Relaxed structures from a DFT study of C at the coincidence interface of Mo(110) with TiN(001)

They can include metastable forms and reference structures, such as a clean host or a free molecule. Learned potentials proposed many of the starting structures, and made any amorphous part.

A periodic cell (CMo69N40Ti40), relaxed in r2SCAN with the first 32 atoms held:
150
Lattice="8.1857 0 0 1.819 10.29 0 0 0 22.2019" pbc="T T T"
N 4.09 0.006 18.455
N 6.087 2.063 18.514
N 3.911 8.24 18.514
N 8.182 0.006 18.633
Ti 6.169 0.065 18.627
Ti 4.034 2.012 18.583
Ti 6.021 4.099 18.626
Ti 3.978 6.204 18.626
Ti 5.964 8.291 18.583
Ti 3.829 10.238 18.627
N 2.019 2.012 18.674
Ti 8.172 2.114 18.725
N 4.009 4.093 18.707
N 8.087 4.115 18.713
Ti 1.993 4.153 18.685
N 1.911 6.188 18.713
N 5.989 6.21 18.707
Ti 8.005 6.15 18.685
Ti 1.826 8.189 18.725
N 7.979 8.291 18.674
Mo 4.085 3.926 20.912
Mo 5.914 6.377 20.912
Mo 2.296 1.406 21.02
Mo 7.702 8.897 21.02
Mo 7.676 1.219 21.227
Mo 5.025 1.287 21.184
Mo 6.89 3.856 21.203
Mo 3.109 6.447 21.203
Mo 4.973 9.016 21.184
Mo 2.322 9.084 21.227
Mo 1.296 3.853 21.275
Mo 8.702 6.45 21.275
Mo 5.868 2.55 1.109
Mo 3.164 2.575 1.123
Mo 4.987 5.12 1.109
Mo 4.105 7.689 1.108
Mo 6.809 7.663 1.12
Mo 5.898 10.265 1.073
Mo 1.358 0.013 1.17
Mo 8.629 2.521 1.181
Mo 2.289 5.114 1.161
Mo 7.683 5.127 1.166
Mo 9.53 7.713 1.184
Mo 8.615 10.22 1.164
Mo 2.267 1.224 3.364
Mo 4.974 1.234 3.368
Mo 7.694 1.232 3.377
Mo 1.337 3.803 3.386
Mo 4.069 3.809 3.373
Mo 6.784 3.81 3.379
Mo 3.16 6.375 3.384
Mo 5.877 6.376 3.378
Mo 8.611 6.377 3.393
Mo 2.259 8.944 3.378
Mo 4.987 8.939 3.371
Mo 7.691 8.943 3.37
Mo 3.158 2.503 5.62
Mo 5.863 2.482 5.58
Mo 8.619 2.473 5.575
Mo 2.224 5.063 5.617
Mo 4.963 5.062 5.637
Mo 7.691 5.062 5.623
Mo 4.048 7.631 5.598
Mo 6.784 7.616 5.638
Mo 9.484 7.622 5.623
Mo 3.153 10.195 5.588
Mo 5.881 10.202 5.583
Mo 8.597 10.185 5.599
Mo 7.69 1.117 7.762
Mo 2.258 1.186 7.801
Mo 1.327 3.686 7.817
Mo 6.87 3.737 7.774
Mo 3.008 6.305 7.806
Mo 5.837 6.351 7.837
Mo 2.216 8.909 7.836
Mo 4.925 8.884 7.838
Mo 7.67 8.865 7.828
Mo 4.972 1.194 7.859
Mo 4.088 3.809 7.896
Mo 8.54 6.27 8.065
C 8.126 4.369 9.614
Mo 6.377 0.086 9.96
Mo 3.69 2.147 9.962
Mo 8.368 2.228 9.969
Mo 5.898 4.304 10.042
Mo 1.608 7.875 10.037
Mo 6.212 8.191 10.003
Mo 3.62 10.058 9.964
Mo 2.036 4.664 10.07
Mo 4.206 6.33 10.099
Ti 8.107 4.227 11.878
Ti 4.096 0.039 11.996
Ti 6.088 2.119 12.037
Ti 8.187 0.034 12.093
Ti 1.999 2.119 12.094
Ti 4.009 4.18 12.137
N 2.042 0.037 12.161
N 6.15 0.064 12.153
N 4.037 2.103 12.153
N 8.149 2.138 12.156
N 1.959 4.194 12.207
N 6.082 4.17 12.19
Ti 1.905 6.238 12.248
N 3.992 6.235 12.247
N 1.863 8.268 12.207
Ti 3.925 8.273 12.157
N 5.985 8.281 12.191
Ti 8.011 8.271 12.183
Ti 6.074 6.221 12.277
N 8.059 6.221 12.329
N 4.096 0.043 14.224
N 6.098 2.1 14.239
Ti 2.046 0.038 14.262
N 8.187 0.049 14.271
Ti 6.143 0.059 14.262
N 2.001 2.098 14.283
Ti 4.045 2.092 14.262
Ti 8.145 2.114 14.257
Ti 6.068 4.144 14.316
Ti 1.952 4.152 14.322
N 4.01 4.152 14.319
N 8.102 4.154 14.341
Ti 3.965 6.21 14.33
Ti 1.864 8.278 14.318
N 3.919 8.272 14.293
Ti 5.969 8.282 14.306
N 8.012 8.277 14.328
N 1.922 6.212 14.367
N 6.013 6.21 14.361
Ti 8.064 6.202 14.402
N 2.043 0.025 16.436
Ti 4.091 0.029 16.437
N 6.142 0.027 16.435
N 4.047 2.077 16.432
Ti 6.105 2.073 16.448
Ti 8.186 0.029 16.476
Ti 1.99 2.072 16.491
N 8.142 2.077 16.465
N 1.954 4.133 16.513
Ti 3.998 4.127 16.52
N 6.054 4.135 16.485
Ti 8.106 4.122 16.521
Ti 1.903 6.202 16.506
N 3.956 6.193 16.493
Ti 6.01 6.198 16.507
N 1.862 8.262 16.492
Ti 3.902 8.267 16.453
N 5.959 8.26 16.455
Ti 8.015 8.269 16.498
N 8.054 6.197 16.551

A slab (CMo70N40Ti40), relaxed in r2SCAN with the first 32 atoms held:
151
Lattice="8.1857 0 0 1.819 10.29 0 0 0 33.25" pbc="T T F"
N 4.089 0.005 12.863
N 6.086 2.062 12.922
N 3.911 8.238 12.922
N 8.182 0.005 13.041
Ti 6.168 0.064 13.035
Ti 4.034 2.011 12.991
Ti 6.02 4.098 13.034
Ti 3.977 6.202 13.034
Ti 5.963 8.289 12.991
Ti 3.829 10.236 13.035
N 2.019 2.01 13.082
Ti 8.172 2.113 13.133
N 4.009 4.092 13.115
N 8.086 4.113 13.121
Ti 1.993 4.152 13.093
Ti 8.005 6.148 13.093
N 1.911 6.187 13.121
N 5.988 6.208 13.115
Ti 1.825 8.187 13.133
N 7.979 8.29 13.082
Mo 4.084 3.924 15.32
Mo 5.913 6.376 15.32
Mo 2.296 1.404 15.428
Mo 7.701 8.896 15.428
Mo 7.676 1.217 15.636
Mo 5.024 1.285 15.592
Mo 6.889 3.854 15.612
Mo 3.108 6.446 15.612
Mo 4.973 9.015 15.592
Mo 2.321 9.083 15.636
Mo 1.295 3.851 15.683
Mo 8.702 6.449 15.683
N 2.042 0.005 6.499
N 6.136 0.005 6.499
N 4.043 2.067 6.505
N 8.138 2.067 6.509
N 1.952 4.123 6.532
N 6.045 4.124 6.524
N 3.952 6.176 6.524
N 8.045 6.177 6.532
N 1.859 8.233 6.509
N 5.954 8.233 6.505
Ti 4.089 0.005 6.669
Ti 8.182 0.005 6.69
Ti 1.997 2.068 6.703
Ti 6.091 2.07 6.685
Ti 3.998 4.125 6.713
Ti 8.091 4.125 6.714
Ti 1.906 6.175 6.714
Ti 5.999 6.176 6.713
Ti 3.906 8.231 6.686
Ti 8 8.232 6.703
Ti 2.038 0.005 8.714
N 4.089 0.005 8.676
Ti 6.14 0.005 8.714
N 8.182 0.005 8.716
N 1.997 2.065 8.735
Ti 4.042 2.066 8.722
N 6.092 2.065 8.701
Ti 8.14 2.064 8.722
Ti 1.952 4.121 8.747
Ti 6.044 4.125 8.739
N 8.092 4.122 8.747
N 1.906 6.178 8.747
Ti 3.953 6.175 8.74
Ti 8.045 6.179 8.746
Ti 1.857 8.236 8.722
N 3.905 8.235 8.701
Ti 5.955 8.234 8.722
N 8.001 8.235 8.735
N 3.998 4.122 8.752
N 6 6.178 8.752
Ti 4.089 0.005 10.83
Ti 6.102 2.06 10.843
Ti 3.895 8.24 10.843
N 2.038 0.005 10.872
N 6.14 0.005 10.872
Ti 8.182 0.005 10.861
Ti 1.989 2.057 10.879
N 4.042 2.064 10.872
N 8.141 2.062 10.904
N 1.95 4.12 10.932
Ti 3.994 4.117 10.908
N 6.047 4.125 10.903
Ti 8.098 4.113 10.886
Ti 1.9 6.187 10.885
N 3.951 6.176 10.903
Ti 6.003 6.183 10.909
N 8.047 6.18 10.932
N 1.856 8.238 10.904
N 5.956 8.236 10.872
Ti 8.008 8.243 10.879
Mo 4.09 0.006 17.677
Mo 3.177 2.6 17.726
Mo 5.881 2.581 17.712
Mo 4.998 5.152 17.713
Mo 4.12 7.721 17.715
Mo 6.823 7.701 17.727
Mo 1.368 0.044 17.776
Mo 0.459 2.552 17.791
Mo 2.303 5.145 17.764
Mo 7.694 5.159 17.766
Mo 9.54 7.749 17.794
Mo 8.63 10.255 17.776
Mo 2.298 1.283 19.973
Mo 5.002 1.292 19.975
Mo 7.709 1.286 19.984
Mo 1.357 3.862 19.973
Mo 4.101 3.867 19.966
Mo 6.811 3.867 19.971
Mo 3.186 6.436 19.975
Mo 5.904 6.439 19.978
Mo 8.64 6.445 19.984
Mo 2.285 9.012 19.984
Mo 5.005 9.003 19.978
Mo 7.7 9.021 19.981
Mo 6.817 0.003 22.227
Mo 3.191 2.6 22.187
Mo 5.888 2.562 22.201
Mo 8.628 2.593 22.186
Mo 7.723 5.142 22.197
Mo 2.283 5.162 22.19
Mo 5.009 5.158 22.203
Mo 4.118 7.736 22.203
Mo 6.818 7.721 22.23
Mo 9.536 7.72 22.198
Mo 3.176 10.283 22.191
Mo 4.094 0.003 22.264
Mo 2.181 1.347 24.306
Mo 4.106 3.849 24.439
Mo 1.349 3.879 24.431
Mo 6.824 3.852 24.393
Mo 3.191 6.447 24.384
Mo 8.67 6.426 24.419
Mo 2.333 8.986 24.418
Mo 4.939 1.265 24.525
Mo 7.67 1.296 24.461
Mo 5.9 6.436 24.463
Mo 7.778 8.988 24.482
Mo 5.053 9.054 24.572
C 3.441 0.457 25.893
Mo 1.378 0.056 26.481
Mo 3.131 2.446 26.49
Mo 8.638 2.608 26.494
Mo 2.327 5.125 26.562
Mo 7.691 5.188 26.577
Mo 1.411 7.699 26.568
Mo 7.032 7.659 26.56
Mo 8.89 10.139 26.59
Mo 5.389 4.024 26.767
Mo 4.569 6.264 26.775

A slab (CMo70N40Ti40), relaxed in r2SCAN with the first 32 atoms held:
151
Lattice="8.1857 0 0 1.819 10.29 0 0 0 33.25" pbc="T T F"
N 4.089 0.005 12.863
N 6.086 2.062 12.922
N 3.911 8.238 12.922
N 8.182 0.005 13.041
Ti 6.168 0.064 13.035
Ti 4.034 2.011 12.991
Ti 6.02 4.098 13.034
Ti 3.977 6.202 13.034
Ti 5.963 8.289 12.991
Ti 3.829 10.236 13.035
N 2.019 2.01 13.082
Ti 8.172 2.113 13.133
N 4.009 4.092 13.115
N 8.086 4.113 13.121
Ti 1.993 4.152 13.093
Ti 8.005 6.148 13.093
N 1.911 6.187 13.121
N 5.988 6.208 13.115
Ti 1.825 8.187 13.133
N 7.979 8.29 13.082
Mo 4.084 3.924 15.32
Mo 5.913 6.376 15.32
Mo 2.296 1.404 15.428
Mo 7.701 8.896 15.428
Mo 7.676 1.217 15.636
Mo 5.024 1.285 15.592
Mo 6.889 3.854 15.612
Mo 3.108 6.446 15.612
Mo 4.973 9.015 15.592
Mo 2.321 9.083 15.636
Mo 1.295 3.851 15.683
Mo 8.702 6.449 15.683
N 2.042 0.005 6.498
N 6.136 0.005 6.498
N 4.043 2.067 6.505
N 8.138 2.067 6.509
N 1.952 4.123 6.532
N 6.045 4.124 6.524
N 3.952 6.176 6.524
N 8.045 6.177 6.532
N 1.859 8.233 6.509
N 5.954 8.233 6.505
Ti 4.089 0.005 6.669
Ti 8.182 0.005 6.69
Ti 1.997 2.067 6.702
Ti 6.091 2.069 6.685
Ti 3.998 4.125 6.712
Ti 8.091 4.125 6.714
Ti 1.906 6.175 6.714
Ti 5.999 6.176 6.712
Ti 3.906 8.23 6.685
Ti 8 8.232 6.702
Ti 2.038 0.005 8.713
N 4.089 0.005 8.677
Ti 6.14 0.005 8.713
N 8.182 0.005 8.716
N 1.997 2.065 8.735
Ti 4.042 2.066 8.722
N 6.092 2.065 8.701
Ti 8.14 2.064 8.722
Ti 1.952 4.121 8.746
Ti 6.044 4.125 8.739
N 8.092 4.122 8.747
N 1.906 6.178 8.747
Ti 3.953 6.175 8.739
Ti 8.045 6.179 8.746
Ti 1.857 8.236 8.722
N 3.906 8.235 8.701
Ti 5.956 8.234 8.722
N 8.001 8.235 8.735
N 3.998 4.122 8.751
N 6 6.178 8.752
Ti 4.089 0.005 10.83
Ti 6.102 2.06 10.843
Ti 3.895 8.24 10.842
N 2.038 0.005 10.871
N 6.14 0.005 10.871
Ti 8.182 0.005 10.861
Ti 1.989 2.057 10.879
N 4.042 2.064 10.872
N 8.141 2.062 10.904
N 1.951 4.12 10.932
Ti 3.994 4.117 10.907
N 6.047 4.124 10.903
Ti 8.098 4.114 10.885
Ti 1.9 6.186 10.885
N 3.951 6.176 10.903
Ti 6.003 6.183 10.909
N 8.047 6.18 10.931
N 1.856 8.238 10.904
N 5.956 8.236 10.872
Ti 8.008 8.243 10.88
Mo 4.092 0.007 17.675
Mo 3.179 2.607 17.725
Mo 5.882 2.585 17.713
Mo 4.998 5.154 17.71
Mo 4.117 7.723 17.712
Mo 6.823 7.698 17.733
Mo 1.368 0.051 17.779
Mo 0.461 2.557 17.788
Mo 2.302 5.148 17.77
Mo 7.696 5.161 17.769
Mo 9.539 7.751 17.788
Mo 8.633 10.259 17.777
Mo 2.292 1.29 19.971
Mo 4.997 1.303 19.97
Mo 7.705 1.304 19.985
Mo 1.363 3.867 19.974
Mo 4.1 3.871 19.974
Mo 6.816 3.877 19.965
Mo 3.189 6.443 19.976
Mo 8.653 6.442 19.988
Mo 5.901 6.455 19.973
Mo 2.29 9.014 19.989
Mo 5.005 9.015 19.973
Mo 7.711 9.021 19.977
Mo 1.348 0.009 22.186
Mo 4.084 0.002 22.232
Mo 6.815 0.018 22.203
Mo 3.179 2.591 22.195
Mo 5.89 2.584 22.217
Mo 8.631 2.598 22.195
Mo 2.3 5.168 22.218
Mo 5.01 5.161 22.196
Mo 7.741 5.155 22.194
Mo 1.37 7.734 22.206
Mo 6.839 7.742 22.186
Mo 4.108 7.752 22.234
Mo 2.257 1.264 24.377
Mo 7.697 1.321 24.422
Mo 1.372 3.845 24.447
Mo 6.817 3.912 24.446
Mo 8.679 6.438 24.423
Mo 5.934 6.493 24.379
Mo 2.282 9.013 24.44
Mo 7.728 9.035 24.44
Mo 4.987 1.311 24.454
Mo 4.096 3.879 24.461
Mo 3.203 6.443 24.454
Mo 5.004 9.023 24.467
Mo 3.101 2.171 26.55
Mo 5.906 2.719 26.51
Mo 2.288 5.043 26.51
Mo 6.836 0.021 26.563
Mo 1.051 0.12 26.647
Mo 0.466 2.532 26.576
Mo 7.726 5.23 26.577
Mo 5.091 5.592 26.554
Mo 9.541 7.738 26.566
Mo 7.144 7.64 26.652
C 4.097 3.881 26.834

A slab (CMo69N40Ti40), relaxed in r2SCAN with the first 32 atoms held:
150
Lattice="8.1857 0 0 1.819 10.29 0 0 0 33.25" pbc="T T F"
N 4.089 0.005 12.863
N 6.086 2.062 12.922
N 3.911 8.238 12.922
N 8.182 0.005 13.041
Ti 6.168 0.064 13.035
Ti 4.034 2.011 12.991
Ti 6.02 4.098 13.034
Ti 3.977 6.202 13.034
Ti 5.963 8.289 12.991
Ti 3.829 10.236 13.035
N 2.019 2.01 13.082
Ti 8.172 2.113 13.133
N 4.009 4.092 13.115
N 8.086 4.113 13.121
Ti 1.993 4.152 13.093
Ti 8.005 6.148 13.093
N 1.911 6.187 13.121
N 5.988 6.208 13.115
Ti 1.825 8.187 13.133
N 7.979 8.29 13.082
Mo 4.084 3.924 15.32
Mo 5.913 6.376 15.32
Mo 2.296 1.404 15.428
Mo 7.701 8.896 15.428
Mo 7.676 1.217 15.636
Mo 5.024 1.285 15.592
Mo 6.889 3.854 15.612
Mo 3.108 6.446 15.612
Mo 4.973 9.015 15.592
Mo 2.321 9.083 15.636
Mo 1.295 3.851 15.683
Mo 8.702 6.449 15.683
N 2.042 0.005 6.498
N 6.136 0.005 6.498
N 4.044 2.067 6.505
N 8.138 2.067 6.509
N 1.952 4.123 6.532
N 6.045 4.124 6.524
N 3.952 6.176 6.524
N 8.045 6.177 6.532
N 1.859 8.233 6.509
N 5.954 8.233 6.505
Ti 4.089 0.005 6.669
Ti 8.182 0.005 6.69
Ti 1.997 2.068 6.703
Ti 6.091 2.07 6.685
Ti 3.998 4.125 6.712
Ti 8.091 4.125 6.714
Ti 1.906 6.175 6.714
Ti 5.999 6.175 6.712
Ti 3.906 8.231 6.685
Ti 8 8.232 6.703
Ti 2.038 0.005 8.713
N 4.089 0.005 8.677
Ti 6.14 0.005 8.713
N 8.182 0.005 8.716
N 1.997 2.065 8.735
Ti 4.042 2.066 8.722
N 6.092 2.065 8.701
Ti 8.14 2.064 8.722
Ti 1.952 4.121 8.746
Ti 6.044 4.125 8.739
N 8.092 4.122 8.747
N 1.906 6.178 8.747
Ti 3.953 6.175 8.739
Ti 8.045 6.179 8.746
Ti 1.857 8.236 8.722
N 3.905 8.235 8.701
Ti 5.955 8.234 8.722
N 8.001 8.235 8.735
N 3.998 4.122 8.752
N 6 6.178 8.752
Ti 4.089 0.005 10.83
Ti 6.102 2.06 10.843
Ti 3.895 8.24 10.843
N 2.038 0.005 10.871
N 6.14 0.005 10.872
Ti 8.182 0.005 10.861
Ti 1.989 2.057 10.879
N 4.042 2.064 10.872
N 8.141 2.062 10.904
N 1.95 4.12 10.932
Ti 3.994 4.117 10.909
N 6.046 4.124 10.903
Ti 8.098 4.113 10.885
Ti 1.9 6.186 10.885
N 3.951 6.176 10.903
Ti 6.003 6.183 10.908
N 8.047 6.18 10.932
N 1.856 8.238 10.904
N 5.956 8.236 10.872
Ti 8.008 8.243 10.879
Mo 4.088 0.005 17.675
Mo 3.178 2.602 17.732
Mo 5.881 2.58 17.714
Mo 4.999 5.149 17.712
Mo 4.116 7.718 17.716
Mo 6.821 7.697 17.728
Mo 1.365 0.048 17.773
Mo 0.462 2.553 17.791
Mo 2.302 5.142 17.767
Mo 7.694 5.155 17.769
Mo 9.538 7.746 17.79
Mo 8.631 10.255 17.78
Mo 2.295 1.281 19.978
Mo 4.997 1.296 19.978
Mo 7.711 1.292 19.991
Mo 1.355 3.86 19.982
Mo 4.098 3.858 19.976
Mo 6.813 3.864 19.979
Mo 3.186 6.429 19.976
Mo 5.899 6.436 19.97
Mo 8.646 6.436 19.979
Mo 2.289 9.007 19.984
Mo 4.999 9.008 19.969
Mo 7.7 9.021 19.967
Mo 1.369 0.01 22.204
Mo 4.097 0.013 22.24
Mo 6.83 0 22.2
Mo 0.464 2.571 22.201
Mo 3.168 2.585 22.216
Mo 5.881 2.557 22.226
Mo 2.279 5.146 22.216
Mo 4.987 5.133 22.213
Mo 7.712 5.133 22.199
Mo 4.111 7.738 22.198
Mo 6.821 7.732 22.187
Mo 9.534 7.732 22.176
Mo 2.304 1.29 24.449
Mo 4.99 1.28 24.412
Mo 7.719 1.286 24.433
Mo 6.833 3.803 24.423
Mo 1.343 3.878 24.415
Mo 8.619 6.433 24.422
Mo 3.143 6.47 24.388
Mo 5.883 6.462 24.383
Mo 2.299 8.984 24.403
Mo 7.711 9.02 24.439
Mo 5.005 8.993 24.504
Mo 4.135 3.895 24.562
C 5.645 4.703 25.92
Mo 1.233 0.007 26.548
Mo 2.146 5.133 26.549
Mo 7.623 5.286 26.503
Mo 6.912 7.767 26.512
Mo 0.597 2.517 26.579
Mo 2.953 2.669 26.6
Mo 4.574 6.198 26.625
Mo 9.52 7.732 26.552
Mo 8.877 10.142 26.59

A slab (Mo69N40Ti40), relaxed in r2SCAN with the first 32 atoms held:
149
Lattice="8.1857 0 0 1.819 10.29 0 0 0 33.25" pbc="T T F"
N 4.089 0.005 12.863
N 6.086 2.062 12.922
N 3.911 8.238 12.922
N 8.182 0.005 13.041
Ti 6.168 0.064 13.035
Ti 4.034 2.011 12.991
Ti 6.02 4.098 13.034
Ti 3.977 6.202 13.034
Ti 5.963 8.289 12.991
Ti 3.829 10.236 13.035
N 2.019 2.01 13.082
Ti 8.172 2.113 13.133
N 4.009 4.092 13.115
N 8.086 4.113 13.121
Ti 1.993 4.152 13.093
Ti 8.005 6.148 13.093
N 1.911 6.187 13.121
N 5.988 6.208 13.115
Ti 1.825 8.187 13.133
N 7.979 8.29 13.082
Mo 4.084 3.925 15.32
Mo 5.913 6.376 15.32
Mo 2.296 1.404 15.428
Mo 7.701 8.896 15.428
Mo 7.676 1.217 15.636
Mo 5.024 1.285 15.592
Mo 6.889 3.854 15.611
Mo 3.108 6.446 15.611
Mo 4.973 9.015 15.592
Mo 2.321 9.083 15.636
Mo 1.295 3.851 15.683
Mo 8.702 6.449 15.683
N 2.042 0.005 6.499
N 6.136 0.005 6.498
N 4.043 2.067 6.505
N 8.138 2.067 6.509
N 1.952 4.123 6.532
N 6.045 4.124 6.524
N 3.952 6.176 6.524
N 8.045 6.177 6.532
N 1.859 8.233 6.509
N 5.954 8.233 6.505
Ti 4.089 0.005 6.669
Ti 8.182 0.005 6.69
Ti 1.997 2.068 6.703
Ti 6.091 2.07 6.686
Ti 3.998 4.125 6.713
Ti 8.091 4.125 6.714
Ti 1.906 6.175 6.714
Ti 5.999 6.175 6.713
Ti 3.906 8.23 6.685
Ti 8 8.232 6.703
Ti 2.038 0.004 8.713
N 4.089 0.005 8.676
Ti 6.14 0.005 8.713
N 8.182 0.005 8.716
N 1.997 2.065 8.735
Ti 4.042 2.066 8.723
N 6.092 2.065 8.701
Ti 8.14 2.064 8.722
Ti 1.952 4.121 8.746
Ti 6.044 4.125 8.739
N 8.091 4.122 8.747
N 1.906 6.178 8.747
Ti 3.953 6.175 8.739
Ti 8.045 6.179 8.746
Ti 1.857 8.236 8.722
N 3.905 8.235 8.701
Ti 5.955 8.235 8.722
N 8 8.235 8.735
N 3.998 4.122 8.752
N 5.999 6.178 8.752
Ti 4.089 0.005 10.832
Ti 6.102 2.06 10.843
Ti 3.895 8.24 10.843
N 2.038 0.005 10.872
N 6.14 0.005 10.872
Ti 8.182 0.005 10.861
Ti 1.989 2.057 10.879
N 4.042 2.064 10.872
N 8.141 2.062 10.905
N 1.95 4.12 10.932
Ti 3.994 4.117 10.909
N 6.046 4.125 10.903
Ti 8.098 4.114 10.885
Ti 1.899 6.187 10.885
N 3.951 6.176 10.903
Ti 6.003 6.183 10.909
N 8.047 6.18 10.932
N 1.856 8.238 10.905
N 5.956 8.236 10.872
Ti 8.008 8.243 10.879
Mo 4.09 0.005 17.676
Mo 3.178 2.602 17.729
Mo 5.882 2.581 17.716
Mo 4.999 5.15 17.712
Mo 4.117 7.719 17.716
Mo 6.821 7.698 17.729
Mo 1.366 0.046 17.775
Mo 0.462 2.552 17.79
Mo 2.304 5.142 17.768
Mo 7.695 5.157 17.769
Mo 9.537 7.748 17.79
Mo 8.633 10.254 17.775
Mo 2.297 1.282 19.977
Mo 5.001 1.293 19.973
Mo 7.71 1.293 19.984
Mo 1.353 3.863 19.979
Mo 4.098 3.859 19.971
Mo 6.813 3.866 19.976
Mo 3.187 6.433 19.976
Mo 5.902 6.439 19.971
Mo 8.647 6.436 19.979
Mo 2.291 9.005 19.984
Mo 5 9.006 19.973
Mo 7.704 9.016 19.977
Mo 1.357 0.011 22.201
Mo 4.091 0.004 22.239
Mo 3.171 2.576 22.196
Mo 5.889 2.562 22.213
Mo 8.64 2.574 22.194
Mo 5.001 5.149 22.212
Mo 7.716 5.142 22.202
Mo 2.286 5.156 22.202
Mo 4.113 7.736 22.213
Mo 6.832 7.722 22.196
Mo 9.548 7.724 22.195
Mo 8.644 10.287 22.201
Mo 2.295 1.282 24.439
Mo 4.993 1.285 24.429
Mo 7.701 1.312 24.41
Mo 4.123 3.844 24.447
Mo 1.355 3.872 24.403
Mo 8.648 6.425 24.404
Mo 5.88 6.453 24.448
Mo 2.301 8.985 24.41
Mo 5.009 9.013 24.428
Mo 7.707 9.015 24.44
Mo 6.81 3.854 24.453
Mo 3.194 6.442 24.453
Mo 5.003 5.144 26.433
Mo 1.183 0.116 26.548
Mo 2.263 5.103 26.52
Mo 7.743 5.193 26.519
Mo 8.82 10.18 26.549
Mo 0.558 2.526 26.568
Mo 3.002 2.716 26.559
Mo 6.999 7.583 26.557
Mo 9.445 7.771 26.567

A slab (CMo70N40Ti40), relaxed in r2SCAN with the first 32 atoms held:
151
Lattice="8.1857 0 0 1.819 10.29 0 0 0 33.25" pbc="T T F"
N 4.089 0.005 12.863
N 6.086 2.062 12.922
N 3.911 8.238 12.922
N 8.182 0.005 13.041
Ti 6.168 0.064 13.035
Ti 4.034 2.011 12.991
Ti 6.02 4.098 13.034
Ti 3.977 6.202 13.034
Ti 5.963 8.289 12.991
Ti 3.829 10.236 13.035
N 2.019 2.01 13.082
Ti 8.172 2.113 13.133
N 4.009 4.092 13.115
N 8.086 4.113 13.121
Ti 1.993 4.152 13.093
Ti 8.005 6.148 13.093
N 1.911 6.187 13.121
N 5.988 6.208 13.115
Ti 1.825 8.187 13.133
N 7.979 8.29 13.082
Mo 4.084 3.924 15.32
Mo 5.913 6.376 15.32
Mo 2.296 1.404 15.428
Mo 7.701 8.896 15.428
Mo 7.676 1.217 15.636
Mo 5.024 1.285 15.592
Mo 6.889 3.854 15.612
Mo 3.108 6.446 15.612
Mo 4.973 9.015 15.592
Mo 2.321 9.083 15.636
Mo 1.295 3.851 15.683
Mo 8.702 6.449 15.683
N 2.042 0.005 6.498
N 6.136 0.005 6.498
N 4.044 2.067 6.505
N 8.138 2.067 6.509
N 1.952 4.123 6.532
N 6.045 4.124 6.524
N 3.952 6.176 6.524
N 8.045 6.177 6.532
N 1.859 8.233 6.509
N 5.954 8.233 6.505
Ti 4.089 0.005 6.669
Ti 8.182 0.005 6.69
Ti 1.997 2.068 6.703
Ti 6.091 2.07 6.685
Ti 3.998 4.125 6.713
Ti 8.091 4.125 6.714
Ti 1.906 6.175 6.714
Ti 5.999 6.176 6.712
Ti 3.906 8.23 6.685
Ti 8 8.232 6.703
Ti 2.038 0.005 8.713
N 4.089 0.005 8.676
Ti 6.14 0.006 8.713
N 8.182 0.005 8.716
N 1.997 2.065 8.735
Ti 4.042 2.066 8.722
N 6.092 2.065 8.701
Ti 8.14 2.064 8.722
Ti 1.952 4.121 8.746
Ti 6.044 4.125 8.739
N 8.092 4.122 8.747
N 1.906 6.178 8.747
Ti 3.953 6.175 8.74
Ti 8.045 6.179 8.746
Ti 1.857 8.236 8.722
N 3.906 8.235 8.701
Ti 5.956 8.234 8.722
N 8.001 8.235 8.735
N 3.998 4.122 8.751
N 6 6.178 8.752
Ti 4.089 0.005 10.83
Ti 6.102 2.06 10.843
Ti 3.895 8.24 10.843
N 2.038 0.005 10.872
N 6.14 0.005 10.872
Ti 8.182 0.005 10.861
Ti 1.989 2.057 10.879
N 4.042 2.064 10.872
N 8.141 2.062 10.904
N 1.951 4.12 10.932
Ti 3.994 4.117 10.908
N 6.047 4.125 10.903
Ti 8.098 4.114 10.885
Ti 1.899 6.187 10.885
N 3.951 6.176 10.904
Ti 6.003 6.183 10.91
N 8.047 6.18 10.931
N 1.856 8.238 10.904
N 5.956 8.236 10.872
Ti 8.008 8.243 10.879
Mo 4.088 0.003 17.675
Mo 3.177 2.602 17.726
Mo 5.879 2.58 17.716
Mo 4.995 5.15 17.712
Mo 4.118 7.717 17.712
Mo 6.821 7.698 17.73
Mo 1.366 0.045 17.78
Mo 0.458 2.553 17.789
Mo 2.3 5.143 17.767
Mo 7.694 5.159 17.771
Mo 9.54 7.749 17.79
Mo 8.628 10.254 17.773
Mo 2.286 1.288 19.966
Mo 5.001 1.294 19.971
Mo 7.71 1.29 19.987
Mo 1.358 3.863 19.975
Mo 4.093 3.868 19.969
Mo 6.809 3.874 19.965
Mo 3.182 6.438 19.98
Mo 5.896 6.44 19.979
Mo 8.646 6.435 19.986
Mo 2.284 9.005 19.981
Mo 4.999 9.005 19.978
Mo 7.709 9.009 19.977
Mo 4.074 0.007 22.208
Mo 3.171 2.586 22.194
Mo 5.885 2.567 22.202
Mo 8.623 2.592 22.177
Mo 7.725 5.146 22.201
Mo 2.284 5.165 22.22
Mo 5.003 5.153 22.205
Mo 4.09 7.717 22.22
Mo 6.833 7.714 22.199
Mo 9.543 7.728 22.231
Mo 3.165 10.275 22.201
Mo 8.631 10.28 22.215
Mo 2.211 1.32 24.374
Mo 7.681 1.327 24.371
Mo 4.089 3.859 24.441
Mo 6.828 3.864 24.439
Mo 5.916 6.424 24.45
Mo 8.659 6.456 24.442
Mo 5.021 8.967 24.396
Mo 4.964 1.265 24.489
Mo 1.363 3.889 24.462
Mo 3.196 6.448 24.493
Mo 2.342 9.037 24.54
Mo 7.724 9.037 24.459
C 0.717 0.373 26.086
Mo 2.752 0.061 26.434
Mo 6.891 0.021 26.52
Mo 0.525 2.478 26.531
Mo 5.017 5.081 26.55
Mo 5.917 2.6 26.55
Mo 3.24 2.655 26.569
Mo 2.237 5.105 26.561
Mo 7.684 5.131 26.589
Mo 6.942 7.623 26.553
Mo 9.353 7.694 26.59
